Relaxed structures: P4/nmm HfSiS(001) on F-43m BP(110)

6 cells of HfSiS(001) on 5 of BP(110), with [120] along [1-11]; the film is strained by +1.8% and −4.0% in the plane and +1.2% along its normal. The learned potential PET-MAD placed the film on the substrate, for up to three pairs of terminations. DFT then relaxed up to 6 Å on each side of the interface, with the rest of the substrate held and the rest of the film rigid, and the same atoms of each slab alone.

The interface (70 B, 24 Hf, 70 P, 24 S and 24 Si atoms), relaxed in r2SCAN+rVV10:
212
Lattice="-6.4021 4.527 0 -3.201 -9.0539 0 0 0 51.84" pbc="T T F"
P -3.201 -7.967 6.663
P -6.402 -3.44 6.663
P -3.201 -3.44 6.663
P -6.402 1.087 6.663
P -3.201 1.087 6.663
B -4.801 -7.025 7.134
B -8.002 -2.498 7.134
B -4.801 -2.498 7.134
B -1.599 -2.498 7.134
B -4.801 2.029 7.134
B -3.201 -9.05 8.381
P -8.002 -5.627 8.404
P -4.801 -5.627 8.404
B -6.402 -4.523 8.381
B -3.201 -4.523 8.381
P -8.002 -1.1 8.404
P -4.801 -1.1 8.404
P -1.6 -1.1 8.404
B -6.402 0.004 8.381
B -3.201 0.004 8.381
P -3.2 -7.926 10.002
B -4.801 -6.792 10.015
P -6.401 -3.399 10.002
P -3.2 -3.399 10.002
B -8.002 -2.265 10.015
B -4.801 -2.265 10.015
B -1.599 -2.265 10.015
P -6.401 1.128 10.002
P -3.2 1.128 10.002
B -4.801 2.262 10.015
P -4.802 -5.659 11.608
B -6.402 -4.527 11.608
B -3.201 -4.527 11.608
P -8.003 -1.132 11.608
P -4.802 -1.132 11.608
P -1.601 -1.132 11.608
B -6.402 0 11.608
B -3.201 0 11.608
B 0 0 11.608
P -4.802 3.395 11.608
P -3.201 -7.922 13.209
B -4.802 -6.79 13.209
P -6.402 -3.395 13.209
P -3.201 -3.395 13.209
B -8.003 -2.264 13.209
B -4.802 -2.264 13.209
B -1.6 -2.264 13.209
P -6.402 1.132 13.209
P -3.201 1.132 13.209
B -4.802 2.263 13.209
P -4.802 -5.659 14.809
B -6.402 -4.527 14.809
B -3.201 -4.527 14.809
P -8.003 -1.132 14.809
P -4.802 -1.132 14.809
P -1.601 -1.132 14.809
B -6.402 0 14.809
B -3.201 0 14.809
B 0 0 14.809
P -4.802 3.395 14.809
P -3.201 -7.922 16.41
B -4.802 -6.79 16.41
P -6.402 -3.395 16.41
P -3.201 -3.395 16.41
B -8.003 -2.264 16.41
B -4.802 -2.264 16.41
B -1.6 -2.264 16.41
P -6.402 1.132 16.41
P -3.201 1.132 16.41
B -4.802 2.263 16.41
P -4.802 -5.659 18.01
B -6.402 -4.527 18.01
B -3.201 -4.527 18.01
P -8.003 -1.132 18.01
P -4.802 -1.132 18.01
P -1.601 -1.132 18.01
B -6.402 0 18.01
B -3.201 0 18.01
B 0 0 18.01
P -4.802 3.395 18.01
P -3.201 -7.922 19.611
B -4.802 -6.79 19.611
P -6.402 -3.395 19.611
P -3.201 -3.395 19.611
B -8.003 -2.264 19.611
B -4.802 -2.264 19.611
B -1.6 -2.264 19.611
P -6.402 1.132 19.611
P -3.201 1.132 19.611
B -4.802 2.263 19.611
P -4.802 -5.659 21.211
B -6.402 -4.527 21.211
B -3.201 -4.527 21.211
P -8.003 -1.132 21.211
P -4.802 -1.132 21.211
P -1.601 -1.132 21.211
B -6.402 0 21.211
B -3.201 0 21.211
B 0 0 21.211
P -4.802 3.395 21.211
P -3.199 -7.921 22.811
B -4.8 -6.79 22.808
P -6.403 -3.393 22.811
P -3.202 -3.392 22.811
B -8.002 -2.261 22.812
B -4.803 -2.261 22.813
B -1.601 -2.262 22.814
P -6.402 1.134 22.813
P -3.2 1.134 22.81
B -4.801 2.264 22.814
P -4.802 -5.664 24.413
B -6.402 -4.535 24.403
B -3.202 -4.532 24.403
P -8.004 -1.133 24.419
P -4.803 -1.131 24.42
P -1.601 -1.134 24.423
B -6.403 -0.003 24.407
B -3.202 -0.007 24.401
P -4.801 3.387 24.427
B -6.4 4.516 24.403
P -3.202 -7.904 26.013
B -4.803 -6.806 26.002
P -6.402 -3.365 26.013
P -3.201 -3.368 26.02
B -8.006 -2.269 26.016
B -4.803 -2.264 26.021
B -1.602 -2.261 26.03
P -3.201 1.143 26.022
P -6.407 1.153 26.031
B -4.8 2.253 26.039
B -6.399 -4.768 27.27
B -3.203 -4.782 27.269
B -6.414 -0.26 27.289
B -3.201 -0.259 27.298
B -6.405 4.287 27.297
P -4.802 -5.728 27.704
P -8.016 -1.21 27.743
P -4.812 -1.198 27.754
P -1.595 -1.201 27.773
P -4.793 3.357 27.751
S -1.875 -4.371 30.903
S -6.658 -2.883 30.887
S -3.459 -1.359 30.935
S -0.264 0.161 30.883
S -5.072 1.631 30.907
S -5.079 -5.885 30.957
Hf -2.666 -6.644 31.913
Hf -7.468 -5.137 31.913
Hf -4.269 -3.622 31.929
Hf -1.067 -2.114 31.907
Hf -5.868 -0.613 31.921
Hf -2.671 0.897 31.928
Si -7.469 -1.364 34.047
Si -5.87 3.164 34.045
Si -4.265 -7.399 34.05
Si -3.466 -5.136 34.059
Si -5.872 -4.381 34.051
Si -8.27 -3.627 34.053
Si -2.665 -2.871 34.05
Si -5.069 -2.118 34.06
Si -1.864 -0.609 34.058
Si -4.269 0.145 34.053
Si -6.67 0.901 34.054
Si -3.471 2.41 34.059
Hf -5.068 -5.89 36.214
Hf -1.867 -4.381 36.214
Hf -6.669 -2.872 36.214
Hf -3.468 -1.363 36.214
Hf -0.267 0.146 36.214
Hf -5.068 1.655 36.214
S -2.667 -6.645 37.129
S -7.469 -5.136 37.129
S -4.268 -3.627 37.129
S -1.067 -2.118 37.129
S -5.868 -0.609 37.129
S -2.667 0.9 37.129
S -5.068 -5.891 39.089
S -1.867 -4.383 39.089
S -6.668 -2.874 39.089
S -3.467 -1.365 39.089
S -0.266 0.144 39.089
S -5.068 1.653 39.089
Hf -2.667 -6.646 40.005
Hf -7.469 -5.137 40.005
Hf -4.268 -3.628 40.005
Hf -1.067 -2.119 40.005
Hf -5.868 -0.61 40.005
Hf -2.667 0.899 40.005
Si -4.27 -7.398 42.131
Si -3.47 -5.137 42.146
Si -5.871 -4.38 42.131
Si -8.271 -3.628 42.146
Si -2.67 -2.871 42.131
Si -5.07 -2.119 42.146
Si -7.471 -1.362 42.131
Si -1.869 -0.61 42.146
Si -4.27 0.147 42.131
Si -6.671 0.899 42.146
Si -3.47 2.408 42.146
Si -5.871 3.164 42.131
Hf -5.069 -5.889 44.262
Hf -1.868 -4.38 44.262
Hf -6.669 -2.871 44.262
Hf -3.468 -1.362 44.262
Hf -0.267 0.147 44.262
Hf -5.069 1.656 44.262
S -2.668 -6.645 45.263
S -7.47 -5.136 45.263
S -4.269 -3.627 45.263
S -1.068 -2.118 45.263
S -5.869 -0.609 45.263
S -2.668 0.9 45.263

The strained slab of P4/nmm HfSiS(001) alone (24 Hf, 24 S and 24 Si atoms), relaxed in r2SCAN+rVV10:
72
Lattice="-6.4021 4.527 0 -3.201 -9.0539 0 0 0 28" pbc="T T F"
S -5.067 -5.89 6.783
S -1.866 -4.382 6.783
S -6.667 -2.872 6.783
S -3.466 -1.364 6.783
S -0.265 0.145 6.783
S -5.067 1.654 6.783
Hf -2.666 -6.645 7.81
Hf -7.468 -5.136 7.81
Hf -4.267 -3.627 7.81
Hf -1.066 -2.118 7.81
Hf -5.867 -0.609 7.81
Hf -2.666 0.9 7.81
Si -4.267 -7.399 9.939
Si -3.466 -5.136 9.948
Si -5.867 -4.381 9.939
Si -8.268 -3.627 9.948
Si -2.666 -2.872 9.939
Si -5.067 -2.118 9.948
Si -7.468 -1.363 9.94
Si -1.866 -0.609 9.948
Si -4.267 0.146 9.94
Si -6.668 0.9 9.948
Si -3.467 2.409 9.948
Si -5.867 3.164 9.94
Hf -5.067 -5.89 12.104
Hf -1.866 -4.381 12.104
Hf -6.668 -2.872 12.104
Hf -3.467 -1.363 12.104
Hf -0.266 0.146 12.104
Hf -5.067 1.655 12.104
S -2.666 -6.645 13.02
S -7.468 -5.136 13.02
S -4.267 -3.627 13.02
S -1.066 -2.118 13.02
S -5.867 -0.609 13.02
S -2.666 0.9 13.02
S -5.067 -5.892 14.98
S -1.865 -4.383 14.98
S -6.667 -2.874 14.98
S -3.466 -1.365 14.98
S -0.265 0.144 14.98
S -5.067 1.653 14.98
Hf -2.666 -6.647 15.895
Hf -7.468 -5.138 15.895
Hf -4.267 -3.628 15.895
Hf -1.066 -2.119 15.895
Hf -5.867 -0.611 15.895
Hf -2.666 0.898 15.895
Si -4.269 -7.399 18.021
Si -3.469 -5.137 18.037
Si -5.869 -4.381 18.021
Si -8.27 -3.628 18.037
Si -2.668 -2.872 18.021
Si -5.069 -2.119 18.037
Si -7.47 -1.363 18.021
Si -1.868 -0.61 18.037
Si -4.269 0.146 18.021
Si -6.67 0.899 18.037
Si -3.469 2.408 18.037
Si -5.869 3.164 18.021
Hf -5.067 -5.889 20.153
Hf -1.867 -4.38 20.153
Hf -6.668 -2.871 20.153
Hf -3.467 -1.362 20.153
Hf -0.266 0.147 20.153
Hf -5.067 1.656 20.153
S -2.667 -6.645 21.153
S -7.468 -5.136 21.153
S -4.267 -3.627 21.153
S -1.066 -2.118 21.153
S -5.868 -0.609 21.153
S -2.667 0.9 21.153
